Relaxed structures from a DFT study of these cases:
- a 2-atom W cluster on bare bixbyite In2O3(111)
- a single W adatom on bare bixbyite In2O3(111)
- a 3-atom W cluster on bare bixbyite In2O3(111)

They can include metastable forms and reference structures, such as a clean host or a free molecule. Learned potentials proposed many of the starting structures, and made any amorphous part.

A slab (In48O72W), relaxed in r2SCAN+rVV10 with the first 40 atoms held:
121
Lattice="14.3236 0 0 -7.1618 12.4046 0 0 0 26.4" pbc="T T F"
O -0.072 6.263 2
O 1.769 9.211 2
O -1.705 9.331 2
O 3.417 6.01 2.369
O -3.668 6.436 2.369
O 0.243 12.359 2.369
O 10.505 0.03 2.508
O 8.788 2.981 2.468
O 1.933 3.287 2.508
O 5.347 3.3 2.468
O 7.343 6.12 2.468
O 9.04 9.083 2.508
In -0.002 8.268 2.784
In 6.966 1.944 2.857
In 9.152 5.06 2.857
In 5.36 5.396 2.857
In -1.804 5.543 2.966
In 3.259 8.071 2.966
In -1.462 11.191 2.966
In 10.611 2.016 3.105
In 3.6 2.203 3.105
In 1.517 5.307 3.093
In 7.267 8.181 3.105
In -3.327 8.433 3.093
In 1.802 11.065 3.093
In 0.326 2.225 3.333
In -5.4 11.005 3.333
In 5.067 11.574 3.333
O 1.904 0.682 3.372
O 12.776 1.308 3.372
O 6.798 10.41 3.372
O 5.116 0.781 3.595
O 11.084 4.04 3.595
O 5.277 7.579 3.595
O -0.347 4.232 3.854
O 3.665 9.989 3.854
O -3.326 10.585 3.854
O 1.596 7.308 4.069
O -1.633 7.364 4.069
O 0.03 10.133 4.069
O 5.431 5.042 4.949
O 7.238 2.191 4.971
O 8.815 5.153 4.968
O 3.469 2.364 5.233
O 7.474 8.211 5.224
O 10.52 1.851 5.254
O 1.936 4.874 5.33
O -3.909 8.275 5.347
O 1.984 11.673 5.395
O 0.305 1.984 5.478
O -5.586 11.122 5.466
O 5.279 11.676 5.458
In 2.067 0.799 5.81
In 5.372 1.285 5.77
In 12.572 1.348 5.773
In 10.526 4.01 5.786
In 5.58 7.121 5.771
In 6.849 10.212 5.82
In 0.03 4.146 5.937
In 7.139 4.147 5.98
In -3.572 10.305 5.977
In 3.57 10.334 5.969
In 1.742 6.915 6.112
In -2.055 7.412 6.103
In 0.308 10.466 6.123
In 3.788 4.271 6.174
In 8.932 6.979 6.173
In 8.737 1.175 6.257
O -0.313 6.261 6.51
O 1.861 8.997 6.494
O -1.543 9.478 6.513
O -1.903 3.397 6.614
O 5.166 9.038 6.573
O -3.213 12.344 6.571
O 3.771 6.45 6.731
O 6.885 0.082 6.776
O 10.867 5.887 6.761
O 5.514 3.106 6.987
O 8.843 3.254 7.032
O 7.048 6.068 6.997
O 12.659 0.901 7.844
O 1.641 0.836 7.853
O 7.123 10.538 7.869
O 0.414 4.044 8.062
O -3.805 10.04 8.097
O 3.475 10.688 8.082
O 9.158 7.544 8.231
O 3.196 4.157 8.267
O 9.147 0.853 8.514
In -1.201 2.791 8.646
In -0.302 6.011 8.643
O 1.532 6.953 8.61
In 2.086 9.103 8.633
In -1.738 9.62 8.643
O 0.378 10.281 8.597
O -1.86 7.495 8.676
In 5.341 9.57 8.842
In 7.082 0.063 8.903
In 3.609 6.229 8.873
In 10.618 6.247 8.896
In -3.799 12.173 8.852
In 11.063 0.133 9.017
In 1.9 2.646 8.955
In 8.602 9.443 8.97
In 5.123 3.206 9.092
In 8.694 3.1 9.178
In 7.213 6.236 9.199
In 7.209 12.306 9.18
O 3.784 8.247 9.443
O 6.868 2.081 9.48
O 6.879 8.301 9.545
O -1.861 11.529 9.473
O 3.698 1.754 9.582
O 5.315 5.259 9.586
O 0.193 1.905 9.919
O -1.564 4.686 9.879
O 11.384 2.23 10.032
O -5.424 11.278 9.952
O 5.401 11.444 9.951
W 11.086 3.998 10.477
O 10.511 4.357 12.032

A slab (In48O72W), relaxed in r2SCAN+rVV10 with the first 40 atoms held:
121
Lattice="14.3236 0 0 -7.1618 12.4046 0 0 0 26.4" pbc="T T F"
O -0.072 6.263 2
O 1.769 9.211 2
O -1.705 9.331 2
O 3.417 6.01 2.369
O -3.668 6.436 2.369
O 0.243 12.359 2.369
O 10.505 0.03 2.508
O 8.788 2.981 2.468
O 1.933 3.287 2.508
O 5.347 3.3 2.468
O 7.343 6.12 2.468
O 9.04 9.083 2.508
In -0.002 8.268 2.784
In 6.966 1.944 2.857
In 9.152 5.06 2.857
In 5.36 5.396 2.857
In -1.804 5.543 2.966
In 3.259 8.071 2.966
In -1.462 11.191 2.966
In 10.611 2.016 3.105
In 3.6 2.203 3.105
In 1.517 5.307 3.093
In 7.267 8.181 3.105
In -3.327 8.433 3.093
In 1.802 11.065 3.093
In 0.326 2.225 3.333
In -5.4 11.005 3.333
In 5.067 11.574 3.333
O 1.904 0.682 3.372
O 12.776 1.308 3.372
O 6.798 10.41 3.372
O 5.116 0.781 3.595
O 11.084 4.04 3.595
O 5.277 7.579 3.595
O -0.347 4.232 3.854
O 3.665 9.989 3.854
O -3.326 10.585 3.854
O 1.596 7.308 4.069
O -1.633 7.364 4.069
O 0.03 10.133 4.069
O 7.215 2.213 4.949
O 5.439 5.032 4.938
O 8.822 5.169 4.97
O 10.535 1.822 5.231
O 3.463 2.392 5.225
O 7.486 8.204 5.224
O 1.887 4.879 5.402
O -3.918 8.279 5.356
O 1.984 11.643 5.356
O 0.315 2.026 5.481
O -5.585 11.137 5.469
O 5.31 11.666 5.459
In 5.587 7.132 5.738
In 2.049 0.823 5.824
In 5.346 1.296 5.751
In 12.598 1.347 5.774
In 10.524 3.997 5.761
In 6.885 10.209 5.889
In 7.139 4.138 5.968
In -0.026 4.184 6.004
In -3.56 10.317 6.017
In 3.6 10.343 5.967
In 1.738 6.936 6.13
In -2.09 7.405 6.063
In 0.295 10.436 6.141
In 8.722 1.139 6.151
In 3.776 4.283 6.178
In 8.937 6.982 6.193
O -0.351 6.327 6.536
O 1.903 9.022 6.46
O -1.932 3.394 6.581
O 5.197 9.033 6.591
O -1.543 9.405 6.639
O -3.244 12.377 6.561
O 6.849 0.076 6.678
O 3.808 6.446 6.679
O 10.857 5.867 6.822
O 5.495 3.116 6.989
O 8.862 3.214 6.953
O 7.025 6.052 6.968
O 12.752 0.898 7.818
O 1.631 0.933 7.869
O 7.204 10.473 7.942
O -3.802 10.089 8.1
O 3.54 10.709 8.077
O 0.161 4.162 8.243
O 3.143 4.226 8.297
O 9.07 7.43 8.269
O 9.094 0.729 8.356
O 1.621 6.997 8.45
O 0.447 10.372 8.523
In 2.137 9.146 8.6
In -1.46 2.832 8.736
In -0.334 6.243 8.704
In 7.081 0.117 8.811
In 3.662 6.266 8.812
In -1.673 9.707 8.843
In -3.824 12.248 8.85
In 5.408 9.609 8.887
In 11.09 0.203 8.956
In 1.783 2.744 8.999
In 8.907 2.833 9.043
In 10.399 5.896 8.978
In 5.135 3.199 9.088
In 7.195 6.366 9.071
In 8.762 9.406 9.159
In -7.108 12.341 9.162
O 3.842 8.259 9.423
O -1.858 11.709 9.396
O 6.949 2.141 9.455
O 10.956 2.404 9.46
O 8.675 4.864 9.464
O 5.423 5.28 9.479
O 3.631 1.86 9.599
O 6.93 8.328 9.684
O 0.066 1.969 9.92
O 5.401 11.498 9.95
O -5.413 11.364 9.968
W -2.336 7.548 10.436
O -3.851 8.44 10.577
O -1.531 7.208 11.892

A slab (In48O72W), relaxed in r2SCAN+rVV10 with the first 40 atoms held:
121
Lattice="14.3236 0 0 -7.1618 12.4046 0 0 0 26.4" pbc="T T F"
O -0.072 6.263 2
O 1.769 9.211 2
O -1.705 9.331 2
O 3.417 6.01 2.369
O -3.668 6.436 2.369
O 0.243 12.359 2.369
O 10.505 0.03 2.508
O 8.788 2.981 2.468
O 1.933 3.287 2.508
O 5.347 3.3 2.468
O 7.343 6.12 2.468
O 9.04 9.083 2.508
In -0.002 8.268 2.784
In 6.966 1.944 2.857
In 9.152 5.06 2.857
In 5.36 5.396 2.857
In -1.804 5.543 2.966
In 3.259 8.071 2.966
In -1.462 11.191 2.966
In 10.611 2.016 3.105
In 3.6 2.203 3.105
In 1.517 5.307 3.093
In 7.267 8.181 3.105
In -3.327 8.433 3.093
In 1.802 11.065 3.093
In 0.326 2.225 3.333
In -5.4 11.005 3.333
In 5.067 11.574 3.333
O 1.904 0.682 3.372
O 12.776 1.308 3.372
O 6.798 10.41 3.372
O 5.116 0.781 3.595
O 11.084 4.04 3.595
O 5.277 7.579 3.595
O -0.347 4.232 3.854
O 3.665 9.989 3.854
O -3.326 10.585 3.854
O 1.596 7.308 4.069
O -1.633 7.364 4.069
O 0.03 10.133 4.069
O 7.237 2.184 4.971
O 5.437 5.044 4.956
O 8.816 5.148 4.977
O 3.472 2.361 5.244
O 7.474 8.206 5.236
O 10.522 1.856 5.262
O 1.94 4.874 5.348
O -3.91 8.276 5.373
O 1.986 11.668 5.4
O 0.3 1.991 5.487
O -5.582 11.126 5.475
O 5.278 11.676 5.466
In 5.567 7.129 5.75
In 2.061 0.806 5.82
In 5.367 1.275 5.769
In 12.573 1.349 5.775
In 10.526 4.011 5.787
In 6.854 10.217 5.826
In 0.029 4.153 5.941
In 7.138 4.134 5.968
In -3.571 10.308 5.981
In 3.573 10.33 5.971
In 1.751 6.92 6.11
In -2.041 7.417 6.099
In 0.31 10.459 6.119
In 8.733 1.169 6.237
In 3.792 4.269 6.185
In 8.936 6.977 6.173
O -0.305 6.27 6.527
O 1.864 8.998 6.511
O -1.542 9.481 6.528
O -1.908 3.411 6.63
O 5.176 9.04 6.59
O -3.217 12.338 6.596
O 3.78 6.447 6.741
O 6.887 0.077 6.781
O 10.854 5.904 6.774
O 5.518 3.101 6.99
O 8.836 3.245 7.04
O 7.048 6.066 6.997
O 1.644 0.861 7.867
O 12.667 0.911 7.85
O 7.13 10.548 7.882
O 0.422 4.055 8.079
O -3.816 9.994 8.108
O 3.475 10.694 8.094
O 3.233 4.177 8.32
O 9.049 7.467 8.326
O 9.154 0.84 8.522
O 1.551 6.961 8.647
O 0.377 10.276 8.629
In -1.199 2.802 8.651
In -0.278 6.021 8.664
O -1.86 7.489 8.694
In 2.092 9.098 8.654
In -1.735 9.614 8.659
In 5.333 9.617 8.85
In 7.074 0.035 8.907
In 3.638 6.234 8.887
In 10.652 6.263 8.895
In -3.795 12.188 8.855
In 11.076 0.137 9.021
In 1.906 2.666 8.985
In 8.615 9.48 8.998
In 5.14 3.196 9.091
In 7.141 6.433 9.105
In 8.743 2.96 9.168
In -7.106 12.331 9.189
O 3.818 8.249 9.447
O 6.875 2.061 9.487
O -1.877 11.524 9.48
O 3.704 1.763 9.599
O 5.43 5.269 9.553
O 6.878 8.409 9.651
O 0.187 1.927 9.938
O -1.6 4.693 9.898
O 11.36 2.248 10.018
O -5.41 11.313 9.965
O 5.411 11.473 9.97
W 11.049 4.017 10.474
O 10.525 4.386 12.045

A slab (In48O72W), relaxed in PBEsol with the first 40 atoms held:
121
Lattice="14.3236 0 0 -7.1618 12.4046 0 0 0 26.4" pbc="T T F"
O -0.072 6.263 2
O 1.769 9.211 2
O -1.705 9.331 2
O 3.417 6.01 2.369
O -3.668 6.436 2.369
O 0.243 12.359 2.369
O 10.505 0.03 2.508
O 8.788 2.981 2.468
O 1.933 3.287 2.508
O 5.347 3.3 2.468
O 7.343 6.12 2.468
O 9.04 9.083 2.508
In -0.002 8.268 2.784
In 6.966 1.944 2.857
In 9.152 5.06 2.857
In 5.36 5.396 2.857
In -1.804 5.543 2.966
In 3.259 8.071 2.966
In -1.462 11.191 2.966
In 10.611 2.016 3.105
In 3.6 2.203 3.105
In 1.517 5.307 3.093
In 7.267 8.181 3.105
In -3.327 8.433 3.093
In 1.802 11.065 3.093
In 0.326 2.225 3.333
In -5.4 11.005 3.333
In 5.067 11.574 3.333
O 1.904 0.682 3.372
O 12.776 1.308 3.372
O 6.798 10.41 3.372
O 5.116 0.781 3.595
O 11.084 4.04 3.595
O 5.277 7.579 3.595
O -0.347 4.232 3.854
O 3.665 9.989 3.854
O -3.326 10.585 3.854
O 1.596 7.308 4.069
O -1.633 7.364 4.069
O 0.03 10.133 4.069
O 7.234 2.176 4.981
O 5.441 5.047 4.968
O 8.815 5.144 4.991
O 7.472 8.199 5.247
O 10.521 1.862 5.27
O 3.477 2.36 5.255
O 1.94 4.876 5.369
O -3.91 8.277 5.394
O 1.987 11.662 5.415
O 0.297 1.995 5.496
O -5.581 11.13 5.485
O 5.279 11.675 5.478
In 5.559 7.132 5.742
In 2.058 0.811 5.839
In 5.366 1.268 5.775
In 12.572 1.351 5.793
In 10.523 4.01 5.797
In 6.859 10.219 5.844
In 7.138 4.123 5.972
In 0.025 4.157 5.957
In -3.57 10.312 5.995
In 3.576 10.326 5.984
In 1.755 6.923 6.117
In -2.037 7.417 6.107
In 0.308 10.456 6.13
In 3.795 4.268 6.207
In 8.94 6.975 6.191
In 8.731 1.163 6.251
O 1.869 8.998 6.538
O -0.3 6.275 6.555
O 5.185 9.038 6.616
O -1.546 9.482 6.554
O -3.222 12.339 6.623
O -1.91 3.416 6.654
O 6.888 0.077 6.806
O 10.839 5.912 6.797
O 3.788 6.441 6.765
O 5.517 3.101 7.009
O 7.051 6.067 7.006
O 8.829 3.237 7.064
O 1.65 0.873 7.901
O 12.664 0.921 7.883
O 7.134 10.543 7.916
O 0.425 4.065 8.116
O -3.821 9.984 8.138
O 3.485 10.688 8.124
O 3.26 4.187 8.382
O 9.001 7.427 8.413
O 9.154 0.827 8.555
In -1.198 2.812 8.686
In -0.268 6.037 8.701
O 1.569 6.965 8.702
O -1.868 7.483 8.736
In 2.096 9.096 8.689
In -1.733 9.609 8.693
O 0.376 10.274 8.669
In 7.068 0.025 8.936
In 3.647 6.242 8.913
In 10.662 6.253 8.922
In 5.331 9.642 8.884
In -3.789 12.196 8.888
In 1.91 2.672 9.033
In 8.625 9.496 9.049
In 11.078 0.134 9.056
In 5.152 3.186 9.112
In 7.046 6.554 9.058
In 8.764 2.915 9.197
In -7.101 12.342 9.229
O 6.882 2.059 9.54
O 3.839 8.248 9.495
O -1.882 11.519 9.532
O 5.49 5.277 9.584
O 3.706 1.772 9.662
O 6.88 8.464 9.766
O 0.184 1.938 9.99
O -1.613 4.686 9.981
O -5.403 11.329 10.017
O 5.416 11.486 10.022
O 11.346 2.237 10.099
W 11.031 4.012 10.507
O 10.505 4.4 12.076

A slab (In48O72W), relaxed in rev-vdW-DF2 with the first 40 atoms held:
121
Lattice="14.3236 0 0 -7.1618 12.4046 0 0 0 26.4" pbc="T T F"
O -0.072 6.263 2
O 1.769 9.211 2
O -1.705 9.331 2
O 3.417 6.01 2.369
O -3.668 6.436 2.369
O 0.243 12.359 2.369
O 10.505 0.03 2.508
O 8.788 2.981 2.468
O 1.933 3.287 2.508
O 5.347 3.3 2.468
O 7.343 6.12 2.468
O 9.04 9.083 2.508
In -0.002 8.268 2.784
In 6.966 1.944 2.857
In 9.152 5.06 2.857
In 5.36 5.396 2.857
In -1.804 5.543 2.966
In 3.259 8.071 2.966
In -1.462 11.191 2.966
In 10.611 2.016 3.105
In 3.6 2.203 3.105
In 1.517 5.307 3.093
In 7.267 8.181 3.105
In -3.327 8.433 3.093
In 1.802 11.065 3.093
In 0.326 2.225 3.333
In -5.4 11.005 3.333
In 5.067 11.574 3.333
O 1.904 0.682 3.372
O 12.776 1.308 3.372
O 6.798 10.41 3.372
O 5.116 0.781 3.595
O 11.084 4.04 3.595
O 5.277 7.579 3.595
O -0.347 4.232 3.854
O 3.665 9.989 3.854
O -3.326 10.585 3.854
O 1.596 7.308 4.069
O -1.633 7.364 4.069
O 0.03 10.133 4.069
O 7.24 2.174 5.003
O 5.434 5.041 4.988
O 8.812 5.152 5.01
O 10.52 1.862 5.29
O 3.476 2.358 5.275
O 7.471 8.198 5.266
O 1.941 4.874 5.389
O -3.911 8.279 5.416
O 1.988 11.665 5.438
O 0.29 1.994 5.522
O -5.58 11.137 5.51
O 5.286 11.668 5.501
In 5.371 1.263 5.806
In 12.566 1.34 5.847
In 10.523 4.017 5.825
In 5.553 7.128 5.773
In 2.051 0.821 5.903
In 6.87 10.218 5.905
In 7.136 4.123 6.014
In 0.02 4.16 5.985
In -3.568 10.315 6.028
In 3.577 10.323 6.016
In 1.762 6.932 6.132
In -2.03 7.412 6.122
In 0.299 10.456 6.146
In 8.936 6.98 6.238
In 8.739 1.164 6.303
In 3.789 4.26 6.256
O -0.29 6.286 6.607
O 1.86 9 6.593
O -1.543 9.476 6.608
O -1.915 3.418 6.702
O 5.185 9.031 6.663
O -3.219 12.343 6.675
O 3.782 6.442 6.828
O 6.89 0.072 6.869
O 10.849 5.913 6.852
O 5.519 3.09 7.072
O 8.834 3.249 7.125
O 7.039 6.066 7.069
O 1.64 0.882 7.977
O 12.646 0.914 7.954
O 7.144 10.54 7.992
O 0.414 4.062 8.165
O -3.826 9.99 8.188
O 3.493 10.689 8.172
O 3.252 4.178 8.434
O 9.01 7.426 8.463
O 9.157 0.838 8.616
In -1.22 2.816 8.753
In -0.26 6.038 8.783
O 1.57 6.97 8.807
O -1.862 7.477 8.831
In 2.096 9.102 8.772
In -1.735 9.601 8.775
O 0.373 10.272 8.763
In 7.078 0.02 9.023
In 3.64 6.235 9
In 10.664 6.242 9.001
In 5.34 9.63 8.963
In -3.79 12.2 8.971
In 1.896 2.687 9.137
In 8.639 9.486 9.148
In 11.063 0.123 9.157
In 5.149 3.175 9.196
In 7.068 6.521 9.152
In 8.764 2.943 9.28
In -7.105 12.341 9.332
O 6.884 2.057 9.636
O 3.845 8.249 9.587
O -1.886 11.519 9.624
O 5.483 5.265 9.684
O 3.694 1.773 9.778
O 6.89 8.447 9.862
O 0.16 1.949 10.089
O -1.601 4.677 10.096
O -5.397 11.328 10.126
O 5.409 11.474 10.13
O 11.339 2.237 10.219
W 11.034 4.02 10.631
O 10.493 4.426 12.2

A slab (In48O72W2), relaxed in r2SCAN+rVV10 with the first 40 atoms held:
122
Lattice="14.3236 0 0 -7.1618 12.4046 0 0 0 26.4" pbc="T T F"
O -0.072 6.263 2
O 1.769 9.211 2
O -1.705 9.331 2
O 3.417 6.01 2.369
O -3.668 6.436 2.369
O 0.243 12.359 2.369
O 10.505 0.03 2.508
O 8.788 2.981 2.468
O 1.933 3.287 2.508
O 5.347 3.3 2.468
O 7.343 6.12 2.468
O 9.04 9.083 2.508
In -0.002 8.268 2.784
In 6.966 1.944 2.857
In 9.152 5.06 2.857
In 5.36 5.396 2.857
In -1.804 5.543 2.966
In 3.259 8.071 2.966
In -1.462 11.191 2.966
In 10.611 2.016 3.105
In 3.6 2.203 3.105
In 1.517 5.307 3.093
In 7.267 8.181 3.105
In -3.327 8.433 3.093
In 1.802 11.065 3.093
In 0.326 2.225 3.333
In -5.4 11.005 3.333
In 5.067 11.574 3.333
O 1.904 0.682 3.372
O 12.776 1.308 3.372
O 6.798 10.41 3.372
O 5.116 0.781 3.595
O 11.084 4.04 3.595
O 5.277 7.579 3.595
O -0.347 4.232 3.854
O 3.665 9.989 3.854
O -3.326 10.585 3.854
O 1.596 7.308 4.069
O -1.633 7.364 4.069
O 0.03 10.133 4.069
O 7.223 2.208 4.981
O 5.447 5.054 4.981
O 8.788 5.148 4.96
O 10.49 1.814 5.245
O 3.509 2.392 5.26
O -3.92 8.242 5.331
O 7.476 8.224 5.262
O 1.942 4.866 5.37
O 1.951 11.643 5.418
O 0.318 1.98 5.499
O -5.605 11.158 5.472
O 5.303 11.672 5.487
In 5.394 1.313 5.734
In 10.523 3.986 5.741
In 2.051 0.834 5.769
In 12.554 1.375 5.768
In 5.595 7.153 5.777
In 6.879 10.234 5.884
In -3.587 10.251 5.917
In 0.005 4.144 5.962
In 7.169 4.152 5.986
In 3.575 10.356 5.982
In 1.738 6.922 6.103
In -2.047 7.407 6.13
In 0.252 10.415 6.133
In 8.695 1.142 6.243
In 3.797 4.301 6.184
In 8.96 6.959 6.185
O -3.226 12.347 6.41
O -0.278 6.263 6.487
O 1.886 8.997 6.503
O -1.924 3.407 6.571
O -1.629 9.51 6.607
O 6.809 0.041 6.743
O 10.826 5.851 6.717
O 3.791 6.474 6.748
O 5.22 9.083 6.683
O 8.869 3.223 7.031
O 7.077 6.075 7.02
O 5.56 3.125 7.086
O 12.625 0.985 7.828
O 1.769 0.886 7.96
O -4.038 10.173 7.977
O 7.265 10.621 8.017
O 0.352 4.015 8.098
O 3.431 10.765 8.106
O 9.205 7.448 8.336
O 3.233 4.195 8.368
O 8.883 0.829 8.522
O -1.939 7.445 8.456
O 0.296 10.226 8.533
In -3.623 12.194 8.475
In -0.319 6.016 8.631
O 1.53 6.982 8.638
In 2.062 9.147 8.638
In -1.543 2.988 8.816
In -1.827 9.48 8.847
In 10.734 6.027 8.857
In 3.614 6.355 8.876
In 5.345 9.634 8.908
In -0.176 12.3 8.883
In 14.179 0.097 8.963
In 10.98 0.215 9.03
In 1.777 2.76 9.033
In 9.073 2.945 9.134
In 5.171 3.547 9.106
In 7.357 6.367 9.114
In 8.674 9.358 9.051
O -1.914 4.946 9.492
O 8.955 4.993 9.549
O 3.771 8.34 9.498
O 10.957 2.244 9.635
O 5.451 5.528 9.564
O 6.914 8.361 9.616
O 0.059 1.95 9.911
O 5.398 11.508 9.932
O 3.557 2.181 10.233
W 4.966 0.968 10.498
O 6.317 2.258 10.465
O -4.613 10.219 10.759
W -2.95 10.926 10.93
O -2.153 12.181 12.056

A slab (In48O72W2), relaxed in r2SCAN+rVV10 with the first 40 atoms held:
122
Lattice="14.3236 0 0 -7.1618 12.4046 0 0 0 26.4" pbc="T T F"
O -0.072 6.263 2
O 1.769 9.211 2
O -1.705 9.331 2
O 3.417 6.01 2.369
O -3.668 6.436 2.369
O 0.243 12.359 2.369
O 10.505 0.03 2.508
O 8.788 2.981 2.468
O 1.933 3.287 2.508
O 5.347 3.3 2.468
O 7.343 6.12 2.468
O 9.04 9.083 2.508
In -0.002 8.268 2.784
In 6.966 1.944 2.857
In 9.152 5.06 2.857
In 5.36 5.396 2.857
In -1.804 5.543 2.966
In 3.259 8.071 2.966
In -1.462 11.191 2.966
In 10.611 2.016 3.105
In 3.6 2.203 3.105
In 1.517 5.307 3.093
In 7.267 8.181 3.105
In -3.327 8.433 3.093
In 1.802 11.065 3.093
In 0.326 2.225 3.333
In -5.4 11.005 3.333
In 5.067 11.574 3.333
O 1.904 0.682 3.372
O 12.776 1.308 3.372
O 6.798 10.41 3.372
O 5.116 0.781 3.595
O 11.084 4.04 3.595
O 5.277 7.579 3.595
O -0.347 4.232 3.854
O 3.665 9.989 3.854
O -3.326 10.585 3.854
O 1.596 7.308 4.069
O -1.633 7.364 4.069
O 0.03 10.133 4.069
O 8.802 5.146 4.938
O 7.259 2.179 4.961
O 5.446 5.053 4.96
O 10.495 1.806 5.236
O 3.494 2.381 5.241
O 7.485 8.22 5.245
O 1.956 4.852 5.372
O -3.904 8.294 5.378
O 1.941 11.651 5.41
O 0.301 1.976 5.479
O -5.6 11.139 5.492
O 5.289 11.672 5.476
In 2.034 0.844 5.742
In 5.417 1.306 5.712
In 12.547 1.377 5.762
In 10.528 3.977 5.752
In 5.601 7.126 5.771
In 6.853 10.225 5.84
In 0.017 4.136 5.964
In 7.182 4.136 5.952
In -3.591 10.28 5.988
In 3.557 10.347 5.976
In 1.758 6.909 6.107
In 8.976 6.944 6.14
In -2.023 7.417 6.126
In 3.806 4.267 6.204
In 0.256 10.483 6.152
In 8.706 1.145 6.277
O -3.246 12.349 6.359
O -0.261 6.255 6.463
O 1.859 8.995 6.497
O -1.913 3.407 6.564
O 5.203 9.06 6.625
O -1.624 9.545 6.603
O 10.862 5.858 6.68
O 6.781 0.083 6.846
O 3.803 6.432 6.753
O 5.553 3.122 6.967
O 8.881 3.241 7.013
O 7.098 6.055 6.967
O 12.635 0.98 7.811
O 1.765 0.995 7.917
O 7.217 10.634 7.961
O 0.357 4.01 8.098
O 3.472 10.71 8.101
O 9.226 7.461 8.22
O -4.061 10.334 8.252
In 3.619 0.094 8.426
O 8.977 0.752 8.426
O 3.302 4.076 8.419
O -1.875 7.456 8.418
In -0.295 5.997 8.61
O 1.57 6.924 8.607
In 2.089 9.095 8.628
O 0.38 10.27 8.581
In -1.572 2.994 8.814
In 10.767 6.068 8.829
In -1.612 9.485 8.805
In 14.188 0.105 8.941
In 3.677 6.249 8.881
In 8.538 9.279 8.92
In 5.299 9.623 8.868
In 10.989 0.222 9.005
In 7.036 0.052 9.084
In 1.759 2.8 9.117
In 5.37 3.313 9.073
In 7.371 6.278 9.065
In 8.966 2.96 9.169
O -1.896 4.967 9.476
O 9.043 5.077 9.546
O 5.51 5.382 9.454
O 3.783 8.258 9.474
O 6.815 8.262 9.47
O 10.918 2.274 9.573
O 0.022 1.947 9.907
O 5.405 11.501 9.905
W -3.378 10.694 10.416
O 3.217 2.15 10.694
O -4.752 9.625 10.778
W 4.767 1.229 10.871
O -2.761 11.873 11.661
O 5.744 2.077 11.984

A slab (In48O72W2), relaxed in PBEsol with the first 40 atoms held:
122
Lattice="14.3236 0 0 -7.1618 12.4046 0 0 0 26.4" pbc="T T F"
O -0.072 6.263 2
O 1.769 9.211 2
O -1.705 9.331 2
O 3.417 6.01 2.369
O -3.668 6.436 2.369
O 0.243 12.359 2.369
O 10.505 0.03 2.508
O 8.788 2.981 2.468
O 1.933 3.287 2.508
O 5.347 3.3 2.468
O 7.343 6.12 2.468
O 9.04 9.083 2.508
In -0.002 8.268 2.784
In 6.966 1.944 2.857
In 9.152 5.06 2.857
In 5.36 5.396 2.857
In -1.804 5.543 2.966
In 3.259 8.071 2.966
In -1.462 11.191 2.966
In 10.611 2.016 3.105
In 3.6 2.203 3.105
In 1.517 5.307 3.093
In 7.267 8.181 3.105
In -3.327 8.433 3.093
In 1.802 11.065 3.093
In 0.326 2.225 3.333
In -5.4 11.005 3.333
In 5.067 11.574 3.333
O 1.904 0.682 3.372
O 12.776 1.308 3.372
O 6.798 10.41 3.372
O 5.116 0.781 3.595
O 11.084 4.04 3.595
O 5.277 7.579 3.595
O -0.347 4.232 3.854
O 3.665 9.989 3.854
O -3.326 10.585 3.854
O 1.596 7.308 4.069
O -1.633 7.364 4.069
O 0.03 10.133 4.069
O 7.254 2.183 4.979
O 5.441 5.059 4.971
O 8.806 5.144 4.956
O 10.491 1.813 5.252
O 3.505 2.374 5.255
O 7.481 8.212 5.259
O 1.948 4.855 5.385
O -3.902 8.294 5.425
O 1.944 11.652 5.447
O 0.299 1.978 5.491
O -5.584 11.133 5.51
O 5.292 11.662 5.49
In 2.033 0.844 5.749
In 5.415 1.307 5.724
In 10.542 3.983 5.738
In 12.546 1.367 5.781
In 5.593 7.131 5.775
In 6.863 10.22 5.858
In 0.011 4.133 5.977
In 7.172 4.144 5.952
In -3.575 10.285 5.987
In 3.563 10.344 5.992
In 1.755 6.914 6.114
In -2.02 7.409 6.14
In 3.8 4.274 6.204
In 8.969 6.942 6.176
In 0.258 10.479 6.159
In 8.7 1.148 6.294
O -3.243 12.342 6.398
O -0.26 6.251 6.5
O 1.856 8.999 6.532
O -1.917 3.397 6.6
O -1.62 9.542 6.636
O 10.849 5.854 6.713
O 5.205 9.06 6.663
O 3.799 6.43 6.782
O 6.803 0.094 6.875
O 5.553 3.133 6.999
O 8.885 3.237 7.033
O 7.094 6.055 6.99
O 12.636 0.967 7.847
O 1.758 0.988 7.942
O 7.241 10.597 8.001
O 0.351 3.997 8.137
O 3.459 10.724 8.137
O 9.206 7.404 8.316
O 3.267 4.083 8.444
O -4.028 10.309 8.374
In 3.607 0.109 8.467
O -1.884 7.441 8.456
O 8.949 0.858 8.562
O 0.384 10.299 8.632
In -0.294 5.992 8.653
O 1.565 6.935 8.666
In 2.084 9.097 8.668
In -1.52 2.976 8.849
In -1.597 9.467 8.838
In 10.766 6.035 8.858
In 3.665 6.265 8.913
In 5.311 9.601 8.901
In 14.199 0.078 8.973
In 8.543 9.251 9.009
In 6.994 0.041 9.101
In 11.016 0.186 9.073
In 9.213 2.962 9.113
In 5.223 3.312 9.084
In 7.346 6.258 9.091
In 1.757 2.782 9.168
O -1.907 4.946 9.531
O 5.495 5.351 9.502
O 3.783 8.266 9.532
O 9.001 4.981 9.589
O 6.82 8.24 9.569
O 11.028 2.214 9.732
O 0.044 1.913 9.974
O 5.431 11.465 9.96
W -3.351 10.707 10.436
O 3.291 2.146 10.739
W 4.852 1.215 10.878
O -4.736 9.687 10.876
O -2.638 11.849 11.666
O 5.825 2.046 12.014
